Relaxed point defects in Cu2MgSiS4 (Pmn21)

Each is one defect in a periodic cell, named by the atoms that it adds and removes. Nearby atoms may have rearranged, and its site needn't be the most stable one. Unless it was free, the lattice is the bulk crystal's, which may come from another functional.

One Cu vacancy (Cu15Mg8S32Si8), relaxed in r2SCAN:
63
Lattice="7.5434 6.4058 -6.17 15.0869 0 -12.3401 0 0 -12.3401" pbc="T T T"
Cu 20.741 5.268 -27.766
S 16.794 5.371 -25.48
S 20.879 5.352 -25.475
Mg 18.82 4.125 -24.755
S 15.07 4.472 -22.586
S 13.044 1.044 -22.396
S 18.86 4.103 -22.274
Mg 15.149 2.188 -21.719
Cu 13.176 5.272 -21.587
Cu 16.987 5.259 -21.607
Cu 20.722 5.268 -21.592
S 11.318 1.97 -19.49
S 9.244 5.397 -19.308
S 13.358 5.371 -19.303
S 16.803 5.365 -19.315
S 20.908 5.369 -19.308
S 15.085 2.292 -19.225
Mg 18.864 4.214 -18.558
Mg 11.263 4.251 -18.578
Si 15.078 4.333 -18.561
Cu 9.411 1.14 -18.52
Cu 13.222 1.136 -18.516
S 7.55 4.447 -16.421
S 15.085 4.43 -16.414
S 5.5 1.04 -16.228
S 9.605 1.038 -16.232
S 13.058 1.048 -16.226
S 11.312 4.114 -16.102
S 18.863 4.112 -16.096
Si 11.328 2.064 -15.472
Mg 7.547 2.199 -15.485
Si 3.787 2.059 -15.428
Mg 15.118 2.188 -15.403
Cu 9.441 5.312 -15.445
Cu 13.188 5.275 -15.434
Cu 16.981 5.258 -15.422
S 3.716 1.895 -13.335
S 11.321 1.95 -13.329
S 9.249 5.374 -13.151
S 13.344 5.387 -13.148
S 7.54 2.294 -13.015
S 15.126 2.306 -12.969
Mg 11.305 4.212 -12.407
Si 7.53 4.346 -12.388
Si 15.06 4.329 -12.4
Cu 9.416 1.137 -12.341
Cu 5.637 1.162 -12.346
Cu 13.247 1.157 -12.346
S 7.541 4.458 -10.245
S 2.09 1.044 -10.113
S 9.598 1.039 -10.056
S 5.504 1.051 -10.054
S 11.306 4.114 -9.935
Si 3.745 2.039 -9.296
Si 11.323 2.064 -9.294
Mg 7.546 2.206 -9.303
Cu 9.432 5.276 -9.233
S 3.77 1.966 -7.143
S 7.53 2.285 -6.841
Cu 1.867 1.15 -6.17
Cu 5.661 1.147 -6.164
Si 7.574 4.354 -6.239
S 2.063 1.047 -3.898

One interstitial H atom (Cu16HMg8S32Si8, charge +1), relaxed in r2SCAN:
65
Lattice="7.5434 6.4059 -6.17 7.5434 -6.4059 -6.17 -7.5434 6.4059 -6.17" pbc="T T T"
S 7.536 4.47 -16.429
S 5.462 7.435 -16.252
Cu 5.639 5.276 -15.433
S 11.316 1.913 -13.361
S 3.753 1.986 -13.319
S 3.766 8.374 -13.345
S 1.722 5.397 -13.163
S 5.841 5.364 -13.162
S 7.53 2.306 -13.035
Cu 13.227 1.144 -12.354
Cu 9.404 1.153 -12.351
Mg 3.77 4.241 -12.412
Si 7.548 4.334 -12.378
Cu 1.857 7.563 -12.355
Cu 1.859 1.135 -12.338
Cu 5.652 1.171 -12.335
Cu 5.628 7.495 -12.349
S 7.542 -1.944 -10.257
S -0.009 4.514 -10.266
S 7.554 4.474 -10.251
S 2.055 1.034 -10.054
S 5.495 1.06 -10.061
S 9.571 1.065 -10.074
S -2.058 7.476 -10.055
S 2.045 7.466 -10.083
S 5.504 7.454 -10.079
S 3.792 -2.303 -9.952
S 3.767 4.122 -9.951
S 11.299 -2.279 -9.928
Mg -0.02 2.217 -9.563
Cu 1.913 -1.15 -9.303
Cu 5.641 -1.11 -9.261
Cu 9.433 -1.097 -9.265
Si 3.771 2.083 -9.329
Si 11.3 2.071 -9.316
Mg 7.536 2.229 -9.31
Cu -1.921 5.304 -9.271
Cu 1.907 5.303 -9.283
Cu 5.644 5.285 -9.272
Si 3.771 8.468 -9.324
Mg 0.004 8.631 -9.33
S 3.778 2.06 -7.172
S 1.758 -1.124 -7.024
S 5.803 -1.018 -6.989
S -0.201 2.423 -7.001
S -5.827 5.377 -6.978
S -1.766 5.406 -6.99
S 1.716 5.388 -7.004
S 5.832 5.389 -6.998
S 7.52 2.314 -6.854
S 7.543 -4.065 -6.839
H 1.058 1.967 -6.616
Mg 3.815 -2.273 -6.244
Si 7.541 -2.009 -6.233
Cu 5.623 1.143 -6.161
Mg -3.807 4.209 -6.231
Mg 3.791 4.298 -6.202
Si 7.537 4.354 -6.224
Si -0.028 4.494 -6.207
Cu 2.43 0.737 -6.016
S 2.042 1.054 -3.855
S 3.774 -2.297 -3.783
Cu 1.914 -1.135 -3.076
Si 3.777 2.094 -3.111
Mg -0.028 2.215 -3.121

One interstitial H atom (Cu16HMg8S32Si8, charge -1), loosely relaxed in r2SCAN:
65
Lattice="7.5434 6.4059 -6.17 7.5434 -6.4059 -6.17 -7.5434 6.4059 -6.17" pbc="T T T"
S 7.519 4.409 -16.461
S 5.555 7.496 -16.226
Cu 5.646 5.31 -15.474
S 3.776 1.949 -13.366
S 3.779 8.377 -13.358
S 11.32 1.948 -13.349
S 1.738 5.353 -13.179
S 5.836 5.36 -13.187
S 7.518 2.292 -13.027
Cu 1.856 1.086 -12.469
Cu 9.41 1.125 -12.363
Mg 3.793 4.192 -12.434
Si 7.551 4.338 -12.406
Cu 1.884 7.531 -12.384
Cu 13.223 1.115 -12.342
Cu 5.646 7.515 -12.347
Cu 5.631 1.143 -12.235
S 7.529 -1.9 -10.269
S 0.03 4.449 -10.282
S 7.574 4.436 -10.273
S 2.006 0.845 -10.224
S 9.596 1.067 -10.08
S -2.038 7.44 -10.074
S 2.046 7.522 -10.103
S 5.51 7.45 -10.07
S 11.319 -2.302 -9.966
S 5.304 1.176 -10.003
S 3.809 4.199 -10.02
S 3.823 -2.301 -9.947
Mg 7.423 2.153 -9.392
Cu 1.895 -1.244 -9.284
Cu 9.452 -1.112 -9.289
Cu 5.64 -0.964 -9.306
Si 11.339 2.069 -9.33
Mg 0.203 2.2 -9.294
Cu -1.865 5.27 -9.27
Cu 5.688 5.281 -9.272
Cu 1.941 5.375 -9.342
Si 3.791 8.479 -9.319
Mg -0.01 8.602 -9.311
Si 3.306 2.241 -9.177
H 2.039 2.915 -8.659
S 3.821 1.894 -7.086
S 5.841 -1.056 -7.009
S 1.724 -1.047 -7.005
S -5.825 5.308 -7.038
S 5.811 5.344 -6.993
S -1.722 5.388 -6.988
S 1.724 5.368 -7.021
S 7.535 -4.105 -6.91
S 7.556 2.278 -6.913
S -0.034 2.301 -6.82
Mg 3.785 -2.197 -6.274
Mg 3.748 4.159 -6.264
Si 7.537 4.307 -6.261
Si 7.556 -2.073 -6.245
Cu 5.73 1.094 -6.177
Cu 1.873 1.159 -6.175
Mg -3.762 4.217 -6.236
Si 0.001 4.36 -6.238
S 2.042 1.044 -3.893
S 3.805 -2.299 -3.812
Si 3.778 2.06 -3.155
Mg 0.003 2.249 -3.198
Cu 1.934 -1.147 -3.141

One interstitial H atom (Cu40HMg20S80Si20, atomic moments summing to 0.6 μB), relaxed in r2SCAN:
161
Lattice="15.0869 0 0 7.5434 -6.4059 -12.3401 7.5434 12.8117 -6.17" pbc="T T T"
S 22.636 4.435 -16.44
S 15.097 4.45 -16.419
S 24.653 7.442 -16.252
S 28.085 7.419 -16.252
S 17.141 7.435 -16.217
S 20.582 7.436 -16.235
S 18.88 4.098 -16.122
S 26.409 4.11 -16.094
Si 18.874 2.053 -15.487
Si 26.412 2.063 -15.465
Mg 15.104 2.205 -15.477
Mg 22.638 2.197 -15.494
Cu 13.199 5.265 -15.418
Cu 17.008 5.256 -15.444
Cu 20.746 5.266 -15.426
Cu 24.527 5.273 -15.433
S 26.303 8.365 -13.353
S 18.867 1.918 -13.35
S 11.323 1.963 -13.325
S 18.889 8.389 -13.33
S 14.658 8.912 -13.281
S 20.905 -1.036 -13.164
S 24.361 -1.031 -13.158
S 16.868 5.274 -13.166
S 24.359 5.357 -13.152
S 13.368 -1.038 -13.135
S 16.814 -1.045 -13.14
S 13.399 5.369 -13.145
S 20.919 5.361 -13.145
S 15.081 -4.106 -13.028
S 22.635 -4.101 -13.012
S 15.086 2.289 -13.016
S 22.632 2.295 -13.033
S 22.601 8.706 -13.023
Cu 16.95 -5.28 -12.358
Cu 20.752 -5.274 -12.354
Mg 11.318 -2.196 -12.401
Mg 18.865 -2.206 -12.405
Si 15.089 -2.066 -12.383
Si 22.632 -2.042 -12.405
Mg 18.911 4.144 -12.397
Mg 11.339 4.215 -12.411
Si 15.112 4.33 -12.375
Si 22.643 4.336 -12.389
Cu 9.42 -5.277 -12.327
Cu 13.216 -5.287 -12.343
Cu 9.418 1.137 -12.349
Cu 13.218 1.13 -12.328
Cu 16.96 1.125 -12.339
Cu 20.771 1.125 -12.344
Cu 13.087 7.514 -12.336
Cu 20.744 7.516 -12.306
Cu 24.444 7.518 -12.333
Cu 17.325 7.25 -12.154
H 16.046 8.143 -12.178
S 7.534 -1.908 -10.274
S 15.09 -1.956 -10.244
S 22.65 4.445 -10.249
S 15.113 4.453 -10.238
S 13.05 1.039 -10.053
S 17.145 1.045 -10.061
S 9.604 1.051 -10.073
S 20.59 1.06 -10.068
S 9.608 7.441 -10.064
S 13.058 7.439 -10.073
S 20.641 7.449 -10.024
S 11.323 10.511 -9.964
S 11.318 -2.303 -9.939
S 18.861 -2.303 -9.945
S 11.334 4.111 -9.948
S 18.889 4.108 -9.941
S 17.25 7.365 -9.911
S 18.858 10.492 -9.921
Mg 7.517 -4.189 -9.474
Mg 15.15 8.58 -9.395
Si 18.832 -4.351 -9.318
Si 11.322 -4.348 -9.305
Mg 15.079 -4.203 -9.312
Cu 9.448 -1.119 -9.281
Cu 16.994 -1.13 -9.256
Cu 20.713 -1.099 -9.253
Si 11.326 2.068 -9.309
Si 18.867 2.07 -9.302
Mg 7.556 2.203 -9.314
Mg 15.099 2.203 -9.309
Cu 9.464 5.272 -9.255
Cu 13.202 5.269 -9.253
Si 11.335 8.471 -9.319
Mg 22.678 8.626 -9.305
Cu 13.191 -1.134 -9.248
Cu 17.018 5.192 -9.189
Cu 20.759 5.273 -9.241
Si 18.935 8.464 -9.226
S 11.311 1.957 -7.169
S 18.831 1.997 -7.164
S 11.337 8.364 -7.178
S 18.912 8.394 -7.09
S 9.228 -1.038 -7.008
S 13.342 -1.043 -6.968
S 16.796 -1.04 -6.981
S 5.746 -0.874 -6.976
S 9.283 5.377 -6.978
S 13.377 5.361 -6.976
S 20.923 5.382 -6.966
S 9.283 11.773 -6.978
S 13.372 11.768 -6.997
S 16.808 11.771 -7
S 20.925 11.776 -6.981
S 7.549 2.325 -6.854
S 16.82 5.363 -6.937
S 15.105 8.701 -6.906
S 15.087 2.293 -6.85
S 7.567 8.708 -6.847
Mg 18.863 -2.192 -6.266
Si 7.438 -1.978 -6.297
Mg 11.274 -2.184 -6.211
Si 15.074 -2.062 -6.221
Cu 9.41 1.126 -6.184
Cu 13.21 1.13 -6.174
Cu 16.957 1.122 -6.164
Mg 11.325 4.205 -6.239
Mg 18.881 4.224 -6.212
Si 15.092 4.334 -6.207
Si 7.56 4.362 -6.214
Cu 9.441 7.544 -6.173
Cu 13.242 7.539 -6.188
Cu 16.971 7.554 -6.17
Mg 11.331 10.608 -6.243
Si 15.092 10.737 -6.244
Mg 18.867 10.655 -6.211
Si 7.56 10.752 -6.22
Cu 5.652 1.256 -6.136
Cu 20.803 7.538 -6.128
S 7.532 -1.982 -4.147
S 15.088 -1.948 -4.081
S 15.087 4.434 -4.068
S 7.552 4.46 -4.073
S 9.589 1.03 -3.905
S 13.037 1.035 -3.895
S 17.146 1.039 -3.886
S 5.503 1.055 -3.875
S 5.513 7.445 -3.861
S 9.601 7.444 -3.896
S 13.052 7.439 -3.91
S 17.147 7.449 -3.891
S 3.779 4.113 -3.756
S 11.311 4.103 -3.779
Cu 5.659 -1.138 -3.108
Cu 9.42 -1.149 -3.114
Cu 13.184 -1.139 -3.088
Cu 16.999 -1.136 -3.089
Si 3.776 2.069 -3.122
Si 11.311 2.058 -3.146
Mg 7.555 2.212 -3.147
Mg 15.09 2.185 -3.14
Cu 5.652 5.27 -3.07
Cu 9.451 5.278 -3.075
Cu 13.183 5.269 -3.098
Cu 16.989 5.278 -3.093
S 3.772 1.96 -0.983
S 11.308 1.955 -1.006

One interstitial Zn atom (Cu16Mg8S32Si8Zn), relaxed in r2SCAN:
65
Lattice="7.5434 6.4059 -6.17 7.5434 -6.4059 -6.17 -7.5434 6.4059 -6.17" pbc="T T T"
S 7.538 4.479 -16.447
S 5.494 7.465 -16.231
Cu 5.632 5.278 -15.469
S 3.778 8.423 -13.353
S 3.775 1.885 -13.348
S 11.318 1.969 -13.285
S 1.632 5.326 -13.217
S 5.909 5.323 -13.218
S 7.553 2.273 -12.985
Mg 3.765 4.127 -12.488
Si 7.583 4.329 -12.402
Cu 1.821 7.545 -12.358
Cu 5.746 7.543 -12.367
Cu 1.869 1.116 -12.315
Cu 5.679 1.113 -12.313
Cu 9.423 1.098 -12.334
Cu 13.213 1.094 -12.335
Zn 3.788 6.328 -11.338
S 7.55 -1.926 -10.278
S 0.018 4.477 -10.259
S 7.526 4.477 -10.259
S 9.597 1.059 -10.059
S -2.034 7.444 -10.059
S 2.036 1.008 -10.044
S 5.51 1.012 -10.042
S 3.77 3.998 -9.965
S 1.997 7.571 -9.966
S 5.551 7.574 -9.966
S 11.315 -2.326 -9.944
S 3.772 -2.245 -9.934
Cu 9.456 -1.128 -9.297
Si 11.317 2.095 -9.319
Mg 0.01 2.221 -9.347
Mg 7.537 2.222 -9.345
Cu -1.88 5.273 -9.263
Cu 1.951 5.288 -9.286
Cu 5.586 5.282 -9.288
Mg -0.089 8.699 -9.252
Cu 1.883 -1.138 -9.238
Cu 5.662 -1.136 -9.24
Si 3.772 1.982 -9.238
Si 3.773 8.572 -9.225
S 3.776 1.886 -7.103
S 1.765 -1.06 -6.968
S 5.778 -1.061 -6.969
S 1.749 5.349 -6.996
S 5.798 5.346 -6.998
S -5.832 5.362 -6.987
S -1.71 5.362 -6.989
S 0.03 2.307 -6.88
S 7.527 2.304 -6.878
S 7.537 -4.132 -6.816
Mg 3.771 -2.195 -6.199
Si 7.504 -2.077 -6.232
Cu 1.857 1.105 -6.158
Cu 5.697 1.105 -6.159
Mg -3.771 4.247 -6.233
Mg 3.773 4.158 -6.243
Si 0.014 4.346 -6.238
Si 7.533 4.342 -6.238
S 2.038 1.037 -3.889
S 3.772 -2.271 -3.769
Cu 1.88 -1.133 -3.09
Si 3.774 2.032 -3.142
Mg 0.095 2.295 -3.083

One interstitial Zn atom (Cu40Mg20S80Si20Zn, charge +2), relaxed in r2SCAN:
161
Lattice="15.0869 0 0 7.5434 -6.4059 -12.3401 7.5434 12.8117 -6.17" pbc="T T T"
S 15.083 4.461 -16.418
S 22.631 4.465 -16.389
S 17.138 7.441 -16.228
S 20.582 7.442 -16.218
S 24.672 7.44 -16.24
S 28.107 7.431 -16.243
S 18.848 4.109 -16.09
S 26.393 4.104 -16.075
Si 18.849 2.061 -15.462
Mg 15.086 2.21 -15.483
Mg 22.625 2.202 -15.468
Si 26.402 2.057 -15.446
Cu 13.181 5.267 -15.426
Cu 16.982 5.277 -15.406
Cu 20.718 5.268 -15.405
Cu 24.533 5.286 -15.4
S 26.381 8.358 -13.35
S 11.311 1.945 -13.311
S 18.85 1.954 -13.325
S 18.868 8.386 -13.322
S 13.37 -1.028 -13.131
S 16.811 -1.033 -13.141
S 20.91 -1.032 -13.135
S 24.362 -1.038 -13.124
S 13.353 5.361 -13.149
S 16.808 5.407 -13.124
S 20.906 5.376 -13.134
S 24.352 5.372 -13.128
S 15.009 8.706 -13.06
S 15.084 -4.105 -13.018
S 22.628 -4.1 -13.011
S 15.101 2.325 -13.021
S 22.631 2.306 -13.011
S 22.619 8.73 -13.034
Mg 11.327 -2.19 -12.395
Mg 18.858 -2.197 -12.417
Si 15.093 -2.058 -12.387
Si 22.632 -2.052 -12.382
Mg 11.304 4.195 -12.394
Mg 18.866 4.2 -12.414
Si 22.63 4.348 -12.377
Si 15.077 4.36 -12.379
Cu 13.167 7.513 -12.354
Cu 16.927 7.586 -12.352
Cu 9.413 -5.271 -12.339
Cu 13.216 -5.267 -12.326
Cu 16.954 -5.277 -12.348
Cu 20.757 -5.276 -12.35
Cu 9.406 1.128 -12.312
Cu 13.231 1.148 -12.339
Cu 16.953 1.132 -12.328
Cu 20.756 1.144 -12.338
Cu 20.77 7.541 -12.334
Cu 24.479 7.544 -12.344
Zn 16.963 9.691 -11.055
S 15.101 -1.953 -10.248
S 7.54 -1.946 -10.234
S 15.068 4.474 -10.241
S 22.624 4.459 -10.238
S 13.033 1.057 -10.064
S 17.124 1.057 -10.051
S 20.568 1.065 -10.061
S 9.568 7.438 -10.064
S 12.974 7.406 -10.08
S 20.601 7.424 -10.055
S 18.848 -2.301 -9.956
S 9.577 1.021 -10.03
S 18.851 4.127 -9.951
S 17.115 7.489 -9.995
S 18.911 10.5 -10.029
S 11.32 -2.294 -9.905
S 11.29 4.097 -9.933
S 11.309 10.501 -9.942
Mg 7.526 -4.219 -9.402
Si 11.315 -4.352 -9.318
Si 18.848 -4.342 -9.323
Mg 15.095 -4.199 -9.33
Cu 13.202 -1.115 -9.288
Cu 16.995 -1.115 -9.259
Cu 20.702 -1.111 -9.302
Si 11.303 2.057 -9.298
Si 18.845 2.082 -9.3
Mg 7.534 2.212 -9.316
Mg 15.076 2.214 -9.315
Si 11.278 8.457 -9.295
Mg 22.65 8.61 -9.294
Cu 9.448 -1.14 -9.214
Cu 13.155 5.247 -9.239
Cu 16.966 5.224 -9.231
Cu 9.431 5.271 -9.234
Cu 20.729 5.253 -9.231
Si 18.948 8.448 -9.238
Mg 14.902 8.511 -9.147
S 11.3 1.943 -7.156
S 18.849 1.987 -7.16
S 11.308 8.364 -7.16
S 18.881 8.384 -7.129
S 5.734 -0.979 -7.014
S 16.854 -1.015 -6.974
S 13.502 -0.914 -7.025
S 9.27 5.364 -6.963
S 13.361 5.372 -6.971
S 16.82 5.393 -6.969
S 20.911 5.366 -6.963
S 9.267 11.774 -6.971
S 16.808 11.757 -6.976
S 20.895 11.764 -6.983
S 9.233 -1.09 -6.918
S 7.544 2.297 -6.853
S 15.111 2.335 -6.856
S 13.365 11.769 -6.944
S 7.542 8.706 -6.843
S 15.089 8.695 -6.761
Mg 11.522 -2.101 -6.515
Si 7.395 -2.041 -6.306
Mg 18.828 -2.23 -6.229
Si 15.14 -2.041 -6.231
Cu 9.402 1.111 -6.174
Cu 5.656 1.187 -6.152
Cu 13.226 1.226 -6.165
Cu 16.964 1.156 -6.152
Mg 11.316 4.201 -6.228
Mg 18.863 4.222 -6.207
Si 7.549 4.343 -6.208
Si 15.092 4.368 -6.209
Cu 9.408 7.534 -6.157
Mg 11.301 10.606 -6.205
Mg 18.86 10.641 -6.172
Si 7.547 10.75 -6.216
Si 15.086 10.755 -6.178
Cu 13.188 7.526 -6.14
Cu 16.983 7.539 -6.131
Cu 20.777 7.527 -6.133
S 7.472 -2.02 -4.1
S 15.094 -1.966 -4.087
S 7.542 4.457 -4.072
S 15.09 4.474 -4.073
S 5.504 1.038 -3.88
S 9.585 1.047 -3.895
S 17.132 1.043 -3.876
S 13.04 1.084 -3.903
S 5.495 7.445 -3.866
S 9.584 7.449 -3.883
S 13.031 7.447 -3.869
S 17.136 7.444 -3.862
S 3.775 4.102 -3.751
S 11.307 4.116 -3.769
Cu 9.426 -1.083 -3.069
Cu 16.988 -1.126 -3.076
Cu 13.286 -1.027 -3.076
Si 3.769 2.06 -3.118
Si 11.309 2.082 -3.125
Mg 7.54 2.221 -3.132
Mg 15.1 2.233 -3.135
Cu 5.644 5.271 -3.065
Cu 9.438 5.282 -3.076
Cu 13.183 5.272 -3.071
Cu 16.992 5.271 -3.059
Cu 5.563 -1.107 -3.024
S 3.774 1.959 -0.978
S 11.31 1.951 -0.993

One interstitial Zn atom (Cu40Mg20S80Si20Zn, charge +1, atomic moments summing to 0.6 μB), relaxed in r2SCAN:
161
Lattice="15.0869 0 0 7.5434 -6.4059 -12.3401 7.5434 12.8117 -6.17" pbc="T T T"
S 15.072 4.46 -16.432
S 22.646 4.459 -16.431
S 17.127 7.43 -16.257
S 20.59 7.43 -16.256
S 28.124 7.449 -16.221
S 24.68 7.451 -16.22
S 18.859 4.12 -16.111
S 26.401 4.108 -16.108
Si 18.859 2.08 -15.474
Si 26.402 2.068 -15.465
Mg 15.081 2.221 -15.481
Mg 22.637 2.221 -15.481
Cu 13.179 5.276 -15.421
Cu 16.977 5.264 -15.433
Cu 20.743 5.263 -15.433
Cu 24.537 5.28 -15.42
S 18.858 8.218 -13.371
S 18.859 -4.382 -13.267
S 11.314 1.958 -13.325
S 18.859 1.954 -13.335
S 26.403 8.357 -13.324
S 16.801 5.347 -13.154
S 20.919 5.349 -13.154
S 13.361 -1.039 -13.134
S 16.803 -1.022 -13.135
S 20.917 -1.02 -13.136
S 24.36 -1.041 -13.132
S 13.365 5.369 -13.149
S 24.356 5.369 -13.147
S 15.092 -4.098 -13.013
S 22.626 -4.098 -13.013
S 15.078 2.295 -13.021
S 22.639 2.297 -13.02
S 15.083 8.702 -13.023
S 22.633 8.701 -13.021
Cu 9.413 -5.277 -12.359
Cu 13.218 -5.279 -12.358
Mg 11.317 -2.204 -12.39
Si 15.087 -2.052 -12.375
Si 22.632 -2.052 -12.375
Mg 11.317 4.214 -12.421
Mg 18.86 4.202 -12.408
Si 15.079 4.337 -12.389
Si 22.641 4.339 -12.387
Cu 16.955 -5.27 -12.321
Cu 20.763 -5.273 -12.322
Mg 18.861 -2.119 -12.342
Cu 9.417 1.131 -12.333
Cu 13.211 1.131 -12.33
Cu 16.956 1.148 -12.334
Cu 20.762 1.15 -12.331
Cu 13.215 7.531 -12.333
Cu 16.93 7.511 -12.332
Cu 20.784 7.509 -12.331
Cu 24.504 7.533 -12.335
S 7.538 -1.952 -10.238
S 15.091 -1.953 -10.237
S 15.075 4.446 -10.248
S 22.641 4.448 -10.247
S 9.598 1.046 -10.053
S 13.031 1.046 -10.052
S 17.135 1.042 -10.058
S 20.582 1.044 -10.057
S 17.126 7.42 -10.054
S 20.59 7.421 -10.054
S 9.589 7.463 -10.06
S 13.04 7.459 -10.059
S 11.312 4.13 -9.956
S 18.857 10.455 -10.009
S 11.314 -2.323 -9.923
S 18.859 -2.289 -9.905
S 18.857 4.106 -9.945
S 11.317 10.523 -9.938
Si 11.315 -4.387 -9.333
Si 18.86 -4.34 -9.29
Mg 7.547 -4.207 -9.318
Mg 15.083 -4.208 -9.316
Cu 9.448 -1.131 -9.276
Cu 13.181 -1.133 -9.275
Si 11.314 2.092 -9.331
Si 18.858 2.067 -9.304
Mg 7.539 2.206 -9.327
Mg 15.093 2.205 -9.328
Cu 9.446 5.296 -9.257
Cu 13.183 5.288 -9.26
Cu 16.98 5.252 -9.255
Cu 20.734 5.252 -9.254
Si 18.858 8.402 -9.276
Si 11.316 8.48 -9.302
Mg 15.089 8.619 -9.323
Mg 22.627 8.62 -9.323
Cu 16.985 -1.122 -9.243
Cu 20.732 -1.12 -9.243
S 18.858 1.97 -7.164
S 11.315 2.052 -7.166
S 11.317 8.371 -7.163
S 18.86 8.333 -7.142
S 9.247 -1.063 -7.002
S 13.383 -1.063 -7.003
S 5.804 -1.033 -6.969
S 16.827 -1.035 -6.967
S 9.255 5.393 -6.98
S 13.378 5.392 -6.983
S 16.813 5.37 -6.978
S 20.907 5.37 -6.979
S 9.26 11.772 -6.986
S 13.372 11.773 -6.987
S 16.831 11.782 -6.986
S 20.888 11.781 -6.988
S 7.527 2.309 -6.854
S 15.105 2.31 -6.855
S 7.53 8.715 -6.865
S 15.099 8.716 -6.865
Mg 11.312 -2.375 -6.367
Mg 18.86 -2.211 -6.225
Si 7.518 -2.067 -6.224
Si 15.113 -2.067 -6.224
Cu 5.66 1.135 -6.17
Cu 16.97 1.134 -6.169
Cu 9.385 1.155 -6.2
Cu 13.249 1.156 -6.206
Mg 18.861 4.214 -6.228
Mg 11.317 4.302 -6.22
Si 7.542 4.362 -6.219
Si 15.09 4.364 -6.219
Cu 16.949 7.536 -6.158
Cu 20.767 7.533 -6.153
Cu 9.408 7.565 -6.175
Cu 13.224 7.562 -6.172
Mg 11.317 10.62 -6.234
Mg 18.86 10.595 -6.225
Si 7.535 10.758 -6.229
Si 15.097 10.758 -6.229
Zn 11.322 -0.038 -5.142
S 7.561 -1.933 -4.085
S 15.07 -1.932 -4.084
S 7.545 4.488 -4.08
S 15.086 4.489 -4.08
S 5.487 1.037 -3.897
S 17.144 1.037 -3.896
S 5.497 7.453 -3.878
S 9.585 7.48 -3.898
S 13.045 7.479 -3.897
S 17.133 7.454 -3.881
S 9.578 1.15 -3.813
S 13.054 1.154 -3.813
S 3.771 4.114 -3.766
S 11.314 4.2 -3.743
Cu 5.652 -1.135 -3.09
Cu 9.486 -1.12 -3.1
Cu 13.141 -1.123 -3.104
Cu 16.983 -1.134 -3.09
Si 3.773 2.069 -3.135
Mg 7.431 2.279 -3.111
Mg 15.203 2.281 -3.11
Cu 5.636 5.287 -3.071
Cu 9.419 5.332 -3.068
Cu 13.209 5.329 -3.068
Cu 16.997 5.292 -3.07
Si 11.315 2.21 -3.03
S 3.773 1.96 -0.996

One interstitial C atom (CCu16Mg8S32Si8, charge +2), loosely relaxed in r2SCAN:
65
Lattice="7.5434 6.4059 -6.17 7.5434 -6.4059 -6.17 -7.5434 6.4059 -6.17" pbc="T T T"
S 7.59 4.501 -16.443
S 5.575 7.504 -16.261
Cu 5.631 5.282 -15.52
S 3.816 8.414 -13.378
S 3.817 2.006 -13.346
S 11.36 1.957 -13.336
S 1.899 5.457 -13.305
S 5.909 5.418 -13.219
S 7.588 2.333 -13.062
Cu 1.895 1.182 -12.369
Cu 9.453 1.151 -12.383
Cu 13.327 1.219 -12.359
Mg 3.842 4.247 -12.409
Si 7.599 4.349 -12.396
Cu 1.913 7.584 -12.389
Cu 5.71 1.225 -12.326
Cu 5.645 7.551 -12.328
C 0.376 4.488 -10.782
S 7.558 4.482 -10.271
S 7.606 -1.886 -10.239
S 2.041 1.072 -10.087
S 5.509 1.108 -10.065
S 9.634 1.095 -10.118
S -2.001 7.427 -10.069
S 2.031 7.41 -10.098
S 5.494 7.413 -10.069
S 11.376 -2.327 -10.035
S 3.817 -2.355 -9.939
S 3.708 4.124 -9.938
S -0.345 3.934 -9.488
Cu 9.571 -1.082 -9.393
Cu 1.584 5.181 -9.351
Mg 0.021 8.649 -9.354
Cu 2.002 -1.132 -9.334
Cu 5.651 -1.076 -9.326
Si 3.757 2.07 -9.302
Si 11.364 2.072 -9.342
Mg 7.582 2.231 -9.322
Cu 5.612 5.251 -9.277
Si 3.785 8.411 -9.297
Cu -2.106 5.32 -9.098
Mg 0.052 0.74 -8.607
S 3.804 1.965 -7.169
S 7.622 -4.036 -6.955
S 1.749 -0.989 -7.029
S 5.946 -0.972 -7.034
S -5.774 5.407 -7.003
S 1.729 5.388 -7.046
S 5.871 5.427 -7.005
S 7.58 2.354 -6.858
S -1.719 5.424 -6.873
S 0.021 2.299 -6.685
Mg 3.883 -2.158 -6.356
Si 7.736 -1.98 -6.448
Mg 3.833 4.233 -6.32
Si 7.585 4.401 -6.261
Cu 5.723 1.153 -6.186
Mg -3.78 4.218 -6.216
Si 0.031 4.374 -6.186
Cu 1.942 1.155 -6.141
S 3.78 -2.293 -3.873
S 2.098 1.041 -3.879
Mg 0.02 2.213 -3.259
Cu 1.939 -1.13 -3.106
Si 3.815 2.066 -3.145
